Relaxed structures: I41/amd WB(001) on Fm-3m TiC(100)

1 cell of WB(001) on 1 of TiC(100), with [100] along [011]; the film is strained by −2.1% and −2.1% in the plane and +1.9% along its normal. The learned potential PET-MAD placed the film on the substrate, for up to three pairs of terminations. DFT then relaxed up to 6 Å on each side of the interface, with the rest of the substrate held and the rest of the film rigid, and the same atoms of each slab alone.

The interface (6 B, 6 C, 6 Ti and 6 W atoms), relaxed in r2SCAN+rVV10:
24
Lattice="3.0589 0 0 0 3.0589 0 0 0 38.4" pbc="T T F"
C 3.058 0 7.103
Ti 1.528 1.53 7.203
Ti 3.058 0.002 9.293
C 1.528 1.529 9.276
Ti 1.528 1.532 11.437
C 3.059 3.058 11.429
Ti 3.058 0 13.592
C 1.529 1.53 13.599
Ti 1.529 1.529 15.744
C 0 3.058 15.749
C 1.529 1.529 17.936
Ti 0 3.058 17.858
W 1.53 1.528 20.037
B 0 3.057 20.082
W 0.001 3.056 22.23
B 1.531 1.527 22.93
B 0.001 1.527 23.964
W 1.531 3.056 24.704
W 0.002 1.526 26.494
B 1.531 3.058 27.211
B 1.53 1.529 28.293
W 0.002 3.058 28.951
W 1.531 1.528 30.802
B 0.001 3.058 31.3

The strained slab of I41/amd WB(001) alone (6 B and 6 W atoms), relaxed in r2SCAN+rVV10:
12
Lattice="3.0589 0 0 0 3.0589 0 0 0 25.6" pbc="T T F"
B 0.007 3.052 7.089
W 1.536 1.523 7.581
W 0.007 3.052 9.418
B 1.537 1.523 10.111
B 0.007 1.523 11.171
W 1.536 3.052 11.884
W 0.007 1.523 13.699
B 1.536 3.054 14.417
B 1.536 1.525 15.498
W 0.008 3.054 16.157
W 1.537 1.524 18.008
B 0.007 3.054 18.505
